Relaxed surfaces of GeO2 (P21/c)

Miller indices refer to the conventional cell with roughly a = 7.3 Å, b = 4.3 Å, c = 5.3 Å, beta = 102.3°. A slab's termination, or an adsorbate's site, needn't be the most stable one. Unless it was free, the lattice is the bulk crystal's, which may come from another functional.

A (011) slab (24 Ge and 48 O atoms), relaxed in r2SCAN:
72
Lattice="6.8537 0 0 -1.1825 7.2523 0 0 0 26.8712" pbc="T T F"
O 0.192 0.632 6.943
O 3.671 3.55 7.359
O 0.234 5.316 7.511
O 4.621 1.159 7.744
O 1.165 2.837 7.941
Ge 6.334 1.898 7.968
Ge 2.881 2.115 7.975
O 2.477 0.356 8.226
Ge -0.505 6.727 8.243
O 4.556 5.97 8.362
Ge 2.958 6.849 8.622
O 5.834 3.451 8.82
Ge 4.146 4.264 9.012
Ge 0.705 4.36 8.982
O 2.417 5.136 9.033
O -0.048 0.962 9.422
O 3.356 2.609 9.66
O -0.008 5.827 9.917
O 4.321 0.137 10.331
O 0.95 3.287 10.627
O 4.374 4.871 10.836
O 1.917 0.807 11.137
Ge 0.172 1.641 11.119
Ge 3.566 1.629 11.216
O 5.331 2.407 11.346
Ge 0.2 6.355 11.715
O 1.906 5.561 11.809
Ge 3.665 6.34 11.803
O 5.379 7.182 11.758
O 3.13 3.09 12.257
Ge 1.439 3.86 12.412
Ge 4.9 3.862 12.427
O -0.291 4.676 12.403
O 4.099 0.587 12.692
O 0.651 2.212 12.874
O 4.163 5.346 13.277
O 0.418 6.939 13.595
O 5.113 2.82 13.998
O 1.665 4.446 14.179
Ge 0.864 1.17 14.444
O 6.055 0.356 14.468
Ge 4.324 1.172 14.459
O 2.634 1.943 14.614
O -0.798 5.103 15.113
Ge 0.916 5.945 15.068
O 2.675 6.724 15.063
Ge 4.381 5.93 15.157
O 0.433 2.625 15.525
Ge 2.197 3.403 15.655
O 3.847 4.226 15.734
Ge 5.591 3.391 15.753
O 1.389 0.162 16.035
O 4.814 1.745 16.244
O 1.442 4.896 16.541
O 4.589 6.458 16.954
O 2.407 2.423 17.211
O 5.811 4.07 17.45
O 2.164 7.149 17.838
Ge 5.059 0.672 17.889
Ge 1.618 0.769 17.859
O -0.07 1.582 18.051
Ge 1.623 5.435 18.249
O 0.025 6.314 18.51
O 3.287 4.676 18.645
Ge 5.086 5.558 18.628
O 4.599 2.196 18.93
Ge 2.883 2.918 18.896
Ge 6.283 3.134 18.903
O 1.142 3.873 19.127
O 4.347 6.969 19.361
O 2.093 1.482 19.512
O 5.572 4.4 19.929

A (101) slab (18 Ge and 36 O atoms), relaxed in r2SCAN:
54
Lattice="4.32 0 0 0 9.9254 0 0 0 25.5114" pbc="T T F"
O 1.622 6.754 6.81
O 1.483 3.926 7.292
O 3.217 9.587 7.558
Ge 2.265 8.167 7.703
O 0.882 1.311 7.973
Ge 2.099 5.449 8.035
Ge 1.898 2.658 8.483
O 3.254 6.913 8.52
O 0.947 8.557 8.846
O 3.231 4.224 8.892
Ge 4.23 0.268 9.065
O 0.974 5.772 9.451
O 3.092 1.689 9.553
Ge 0.007 7.353 9.961
O 1.112 3.102 10.076
O 3.36 8.913 10.276
Ge 4.246 4.502 10.383
O 1.141 0.504 10.745
O 3.319 6.079 10.907
Ge 2.104 2.041 11.281
O 1.219 7.626 11.327
O 3.276 3.485 11.614
Ge 2.144 9.206 11.749
O 0.981 4.909 11.965
O 3.086 0.802 12.259
Ge 2.153 6.339 12.322
O 0.971 2.321 12.745
O 3.131 7.932 12.767
Ge 4.313 3.914 13.189
O 0.926 9.451 13.253
O 3.141 5.345 13.547
Ge 4.304 1.047 13.763
O 1.116 6.768 13.897
O 3.379 2.627 14.184
Ge 4.264 8.212 14.231
O 1.159 4.174 14.604
O 3.301 9.749 14.767
Ge 2.086 5.751 15.129
O 1.2 1.34 15.235
O 3.272 7.151 15.435
Ge 2.167 2.9 15.551
O 0.932 8.564 15.958
O 3.134 4.481 16.061
Ge 2.07 0.06 16.446
O 1.071 6.029 16.62
O 3.107 1.696 16.665
O 1.094 3.341 16.992
Ge 4.058 7.595 17.028
Ge 4.259 4.804 17.477
O 3.042 8.942 17.538
Ge 0.105 2.086 17.808
O 1.057 0.666 17.954
O 3.643 6.327 18.22
O 3.782 3.499 18.701

A (111) slab (24 Ge and 48 O atoms), relaxed in r2SCAN:
72
Lattice="6.8537 0 0 1.5405 8.3835 0 0 0 25.3203" pbc="T T F"
O 7.072 3.929 6.959
O 5.881 6.491 7.282
O 5.797 1.717 7.452
O 3.375 0.69 7.609
O 4.511 4.144 7.918
Ge 4.181 2.207 8.038
Ge 0.488 2.475 7.995
O 2.397 3.082 8.044
Ge 6.288 5.002 8.147
O 3.395 6.741 8.244
Ge 2.922 4.86 8.457
O 1.285 5.747 8.483
Ge 5.148 7.546 8.512
O 0.966 0.806 8.857
Ge 1.753 7.485 8.858
O 6.926 8.11 9.239
O 6.84 3.495 9.398
O 5.575 5.95 9.692
O 4.385 2.203 9.865
O 3.146 -0.001 10.273
O 3.116 4.707 10.267
O 2.249 7.331 10.601
Ge 4.9 0.599 10.83
Ge 1.514 0.659 10.823
O 1.923 2.457 10.934
O 6.595 1.38 11.104
Ge 7.053 3.219 11.212
Ge 3.671 3.195 11.273
O 7.585 5.046 11.298
O 5.37 3.998 11.531
Ge 5.84 5.824 11.506
Ge 2.384 5.766 11.656
O 6.655 7.46 11.861
O 4.152 6.396 12.107
O 4.179 1.672 12.218
O 2.888 4.214 12.643
O 1.693 0.473 12.677
O 7.256 3.015 13.102
O 1.97 6.674 13.214
O 6.321 5.611 13.459
Ge 3.737 7.305 13.664
O 6.065 0.689 13.789
Ge 7.135 7.247 13.814
Ge 0.91 1.492 14.047
O 5.39 8.025 14.022
Ge 4.382 1.468 14.108
O 4.84 3.307 14.216
O 2.658 2.23 14.386
Ge 3.067 4.028 14.497
Ge 6.535 4.088 14.491
O 3.873 5.74 14.719
O 1.435 4.688 15.048
O 3.006 8.364 15.054
O 7.05 2.484 15.455
O 7.4 7.121 15.629
O 4.595 1.192 15.923
O 6.049 4.961 16.082
O 3.615 3.881 16.464
Ge 4.369 5.586 16.463
Ge 7.827 5.524 16.808
O 4.837 7.323 16.837
Ge 3.2 8.211 16.863
O 2.727 6.33 17.076
Ge 6.687 8.069 17.173
O 2.184 1.605 17.276
Ge 4.093 2.212 17.325
Ge 7.254 2.48 17.282
O 6.923 0.543 17.403
O 1.206 3.997 17.711
O 5.638 2.97 17.869
O 7.095 6.58 18.038
O 4.362 0.758 18.362

A (001) slab (12 Ge and 24 O atoms), relaxed in r2SCAN with the first 14 atoms held:
36
Lattice="4.32 0 0 0 7.3481 0 0 0 23.9838" pbc="T T F"
O 1.007 5.279 10.238
Ge 0.014 3.789 10.803
O 3.388 2.179 10.957
O 1.228 0.578 11.11
Ge 2.174 6.317 11.264
O 3.167 4.827 11.829
O 1.17 3.248 12.155
Ge 2.16 1.654 12.335
O 3.15 0.06 12.514
O 1.153 5.83 12.841
Ge 2.146 4.34 13.405
O 3.092 2.73 13.559
O 0.932 1.13 13.713
Ge 4.306 6.868 13.867
O 1.636 2.093 6.801
O 3.257 6.519 7.133
Ge 2.329 0.595 7.497
O 1.051 4.693 7.527
Ge 1.964 3.309 8.167
O 0.981 0.013 8.541
O 3.285 1.723 8.46
Ge 4.281 5.739 8.504
O 3.265 4.285 9.095
O 1.022 2.69 9.589
Ge 0.02 1.085 9.794
O 3.329 6.847 9.888
O 3.245 5.418 14.402
O 1.051 3.823 14.83
O 3.359 0.633 15.097
Ge 0.178 2.201 15.138
O 0.923 6.258 15.463
Ge 4.04 4.9 15.95
Ge 2.16 7.325 16.237
O 3.595 3.266 16.375
O 1.208 1.398 16.528
O 3.061 6.024 17.058
